Relaxed structures: Pm-3m PdCu3(110) on Pnma TiSi(110)

2 cells of PdCu3(110) on 1 of TiSi(110), with [1-10] along [001]; the film is strained by +1.5% and −3.8% in the plane and +0.5% along its normal. The learned potential PET-MAD placed the film on the substrate, for up to three pairs of terminations. DFT then relaxed up to 6 Å on each side of the interface, with the rest of the substrate held and the rest of the film rigid, and the same atoms of each slab alone.

The interface (30 Cu, 10 Pd, 16 Si and 16 Ti atoms), relaxed in r2SCAN+rVV10:
72
Lattice="4.9881 0 0 0 7.4433 0 0 0 38.4" pbc="T T F"
Si 1.836 0.611 6.847
Ti 4.349 0.014 7.464
Si 3.133 2.145 8.047
Ti 0.602 2.746 7.965
Si 0.633 5.261 8.318
Ti 3.092 4.509 8.976
Ti 1.853 7.362 9.375
Si 4.268 6.593 9.794
Si 1.816 2.371 10.098
Ti 4.36 1.622 10.472
Ti 0.645 4.509 10.914
Si 3.232 3.751 11.38
Si 0.725 6.955 11.647
Ti 3.129 6.202 12.067
Ti 1.855 1.627 12.519
Si 4.266 0.879 12.936
Si 1.772 4.101 13.215
Ti 4.349 3.353 13.632
Ti 0.635 6.233 14.092
Si 3.219 5.47 14.53
Si 0.724 1.26 14.783
Ti 3.139 0.504 15.236
Ti 1.847 3.387 15.714
Si 4.294 2.654 16.084
Si 1.762 5.851 16.334
Ti 4.327 5.104 16.856
Ti 0.609 0.487 17.198
Si 3.09 7.282 17.737
Si 0.589 2.956 18.114
Ti 2.999 2.29 18.171
Ti 1.835 5.23 18.742
Si 4.437 6.126 19.304
Pd 4.697 0.982 19.718
Pd 4.281 3.844 19.948
Cu 2.158 0.214 20.021
Cu 1.777 3.31 20.238
Cu 3.173 5.741 21.334
Cu 0.712 5.761 21.302
Cu 3.204 1.978 21.561
Cu 0.62 1.994 21.766
Pd 1.95 0.097 22.714
Cu 4.437 0.071 22.698
Pd 1.951 3.927 22.738
Cu 4.439 3.954 22.689
Cu 3.225 2.013 24.032
Cu 0.705 5.737 24.034
Cu 3.206 5.739 24.043
Cu 0.754 2.014 24.125
Cu 1.966 0.156 25.317
Pd 4.46 0.156 25.317
Cu 1.966 3.878 25.317
Pd 4.46 3.878 25.317
Cu 0.719 2.017 26.619
Cu 3.213 2.017 26.619
Cu 0.719 5.739 26.619
Cu 3.213 5.739 26.619
Pd 1.969 0.156 27.892
Cu 4.463 0.155 27.898
Pd 1.969 3.878 27.892
Cu 4.463 3.877 27.898
Cu 0.719 2.017 29.166
Cu 3.216 2.017 29.168
Cu 0.719 5.739 29.166
Cu 3.216 5.739 29.168
Cu 1.969 0.155 30.515
Pd 4.463 0.156 30.514
Cu 1.969 3.877 30.515
Pd 4.463 3.878 30.514
Cu 0.758 2.016 31.637
Cu 3.18 2.016 31.639
Cu 0.758 5.738 31.637
Cu 3.18 5.737 31.639

The strained slab of Pm-3m PdCu3(110) alone (30 Cu and 10 Pd atoms), relaxed in r2SCAN+rVV10:
40
Lattice="4.9881 0 0 0 7.4433 0 0 0 25.6" pbc="T T F"
Cu 1.947 0.137 7.145
Pd 4.441 0.137 7.052
Cu 1.947 3.858 7.145
Pd 4.441 3.858 7.052
Cu 0.696 1.998 8.314
Cu 3.198 1.998 8.314
Cu 0.696 5.719 8.314
Cu 3.198 5.719 8.314
Cu 4.441 0.137 9.61
Cu 4.441 3.858 9.61
Pd 1.947 0.137 9.656
Pd 1.947 3.858 9.656
Cu 0.696 1.998 10.928
Cu 3.196 1.998 10.929
Cu 0.696 5.719 10.928
Cu 3.196 5.719 10.929
Cu 1.946 0.137 12.207
Pd 4.44 0.137 12.207
Cu 1.946 3.858 12.207
Pd 4.44 3.858 12.207
Cu 0.699 1.998 13.509
Cu 3.193 1.998 13.509
Cu 0.699 5.719 13.509
Cu 3.193 5.719 13.509
Pd 1.95 0.136 14.781
Cu 4.443 0.136 14.788
Pd 1.95 3.858 14.781
Cu 4.443 3.857 14.788
Cu 0.699 1.998 16.055
Cu 3.196 1.998 16.057
Cu 0.699 5.72 16.055
Cu 3.196 5.719 16.057
Cu 1.95 0.136 17.404
Pd 4.443 0.137 17.403
Cu 1.95 3.858 17.404
Pd 4.443 3.858 17.403
Cu 0.738 1.997 18.527
Cu 3.16 1.996 18.528
Cu 0.738 5.718 18.527
Cu 3.16 5.718 18.528

The interface (30 Cu, 10 Pd, 16 Si and 16 Ti atoms), relaxed in r2SCAN+rVV10:
72
Lattice="4.9881 0 0 0 7.4433 0 0 0 38.4" pbc="T T F"
Ti 1.946 5.649 6.992
Si 4.44 4.837 7.063
Si 1.782 0.673 7.287
Ti 4.365 7.326 7.941
Ti 0.637 2.788 8.368
Si 3.182 2.088 8.538
Si 0.682 5.229 9.051
Ti 3.116 4.489 9.425
Ti 1.85 7.371 9.87
Si 4.242 6.614 10.333
Si 1.804 2.362 10.566
Ti 4.354 1.622 10.971
Ti 0.635 4.475 11.477
Si 3.214 3.738 11.874
Si 0.722 6.939 12.144
Ti 3.133 6.191 12.561
Ti 1.855 1.627 13.031
Si 4.27 0.875 13.451
Si 1.777 4.089 13.744
Ti 4.349 3.342 14.127
Ti 0.627 6.222 14.619
Si 3.202 5.478 15.038
Si 0.744 1.252 15.284
Ti 3.151 0.496 15.778
Ti 1.878 3.386 16.22
Si 4.331 2.645 16.564
Si 1.792 5.856 16.92
Ti 4.364 5.066 17.267
Ti 0.632 0.543 17.701
Si 3.248 7.148 18.355
Si 0.599 2.999 18.622
Ti 3.096 2.448 18.701
Pd 1.925 5.003 19.167
Cu 4.349 4.484 19.997
Pd 1.897 0.651 20.08
Cu 4.44 0.74 20.112
Cu 0.706 2.697 21.152
Cu 3.148 2.634 21.342
Cu 0.664 6.228 21.294
Cu 3.141 6.248 21.278
Cu 1.922 4.452 22.529
Cu 1.922 0.737 22.618
Pd 4.422 0.737 22.586
Pd 4.413 4.447 22.597
Cu 0.695 2.601 23.854
Cu 3.187 2.593 23.903
Cu 0.682 6.314 23.878
Cu 3.178 6.315 23.876
Pd 1.937 0.734 25.166
Cu 4.431 0.734 25.166
Pd 1.937 4.456 25.166
Cu 4.431 4.456 25.166
Cu 0.69 2.595 26.469
Cu 3.184 2.595 26.469
Cu 0.69 6.317 26.469
Cu 3.184 6.317 26.469
Cu 1.94 0.733 27.747
Pd 4.435 0.734 27.741
Cu 1.94 4.455 27.747
Pd 4.435 4.456 27.741
Cu 0.693 2.595 29.017
Cu 3.184 2.596 29.015
Cu 0.693 6.317 29.017
Cu 3.184 6.317 29.015
Pd 1.94 0.734 30.363
Cu 4.435 0.734 30.364
Pd 1.94 4.456 30.363
Cu 4.435 4.455 30.364
Cu 0.657 2.594 31.488
Cu 3.223 2.594 31.486
Cu 0.657 6.316 31.488
Cu 3.223 6.316 31.486

The interface (30 Cu, 10 Pd, 16 Si and 16 Ti atoms), relaxed in r2SCAN+rVV10:
72
Lattice="4.9881 0 0 0 7.4433 0 0 0 38.4" pbc="T T F"
Ti 1.946 5.649 6.986
Si 4.44 4.837 7.057
Si 1.782 0.673 7.282
Ti 4.365 7.326 7.936
Ti 0.637 2.788 8.363
Si 3.182 2.088 8.532
Si 0.682 5.229 9.046
Ti 3.116 4.489 9.419
Ti 1.85 7.371 9.864
Si 4.242 6.614 10.327
Si 1.804 2.362 10.561
Ti 4.354 1.622 10.965
Ti 0.635 4.475 11.472
Si 3.214 3.738 11.868
Si 0.722 6.939 12.138
Ti 3.133 6.191 12.556
Ti 1.855 1.627 13.026
Si 4.271 0.88 13.442
Si 1.775 4.092 13.738
Ti 4.347 3.349 14.123
Ti 0.624 6.232 14.606
Si 3.199 5.486 15.032
Si 0.737 1.261 15.285
Ti 3.147 0.505 15.759
Ti 1.867 3.402 16.22
Si 4.312 2.652 16.553
Si 1.77 5.881 16.902
Ti 4.336 5.083 17.274
Ti 0.653 0.58 17.724
Si 3.235 7.168 18.347
Si 0.581 3.059 18.565
Ti 3.066 2.373 18.674
Cu 1.964 4.981 19.043
Cu 4.2 4.441 19.919
Cu 1.986 0.564 20.099
Cu 4.504 0.664 20.102
Pd 0.9 2.716 20.914
Pd 0.772 6.098 21.15
Cu 3.256 6.224 21.207
Cu 3.352 2.493 21.311
Cu 2.084 0.66 22.518
Cu 4.635 0.658 22.516
Cu 4.582 4.339 22.511
Cu 2.109 4.362 22.484
Cu 0.869 2.52 23.719
Pd 3.363 2.505 23.827
Cu 0.871 6.222 23.764
Pd 3.366 6.228 23.778
Cu 2.12 0.646 25.064
Cu 4.614 0.646 25.064
Cu 2.12 4.367 25.064
Cu 4.614 4.367 25.064
Pd 0.873 2.507 26.366
Cu 3.367 2.507 26.366
Pd 0.873 6.228 26.366
Cu 3.367 6.228 26.366
Cu 2.119 0.646 27.638
Cu 4.615 0.646 27.639
Cu 2.119 4.368 27.638
Cu 4.615 4.367 27.639
Cu 0.874 2.505 28.942
Pd 3.369 2.507 28.913
Cu 0.874 6.227 28.942
Pd 3.369 6.229 28.913
Cu 2.118 0.645 30.248
Cu 4.619 0.646 30.248
Cu 2.118 4.367 30.248
Cu 4.619 4.367 30.248
Cu 3.369 2.506 31.418
Cu 3.369 6.228 31.418
Pd 0.875 2.507 31.503
Pd 0.875 6.228 31.503

The strained slab of Pm-3m PdCu3(110) alone (30 Cu and 10 Pd atoms), relaxed in r2SCAN+rVV10:
40
Lattice="4.9881 0 0 0 7.4433 0 0 0 25.6" pbc="T T F"
Cu 2.092 0.686 7.034
Cu 4.515 0.686 7.033
Cu 2.091 4.407 7.033
Cu 4.515 4.407 7.033
Pd 0.809 2.547 8.183
Cu 3.303 2.547 8.17
Pd 0.809 6.268 8.182
Cu 3.303 6.268 8.17
Cu 2.049 0.686 9.525
Cu 4.553 0.686 9.524
Cu 2.05 4.408 9.523
Cu 4.554 4.408 9.525
Cu 0.806 2.546 10.804
Pd 3.3 2.547 10.803
Cu 0.806 6.268 10.803
Pd 3.3 6.268 10.803
Cu 2.052 0.686 12.089
Cu 4.546 0.686 12.089
Cu 2.052 4.408 12.089
Cu 4.546 4.408 12.089
Pd 0.805 2.547 13.392
Cu 3.299 2.547 13.392
Pd 0.805 6.268 13.392
Cu 3.299 6.268 13.392
Cu 2.051 0.686 14.664
Cu 4.547 0.686 14.665
Cu 2.051 4.408 14.664
Cu 4.547 4.408 14.665
Pd 3.3 2.547 15.939
Pd 3.3 6.269 15.939
Cu 0.806 2.546 15.968
Cu 0.806 6.267 15.968
Cu 2.05 0.685 17.274
Cu 4.551 0.686 17.274
Cu 2.05 4.407 17.274
Cu 4.551 4.407 17.274
Cu 3.3 2.546 18.444
Cu 3.3 6.268 18.444
Pd 0.807 2.547 18.529
Pd 0.807 6.268 18.529
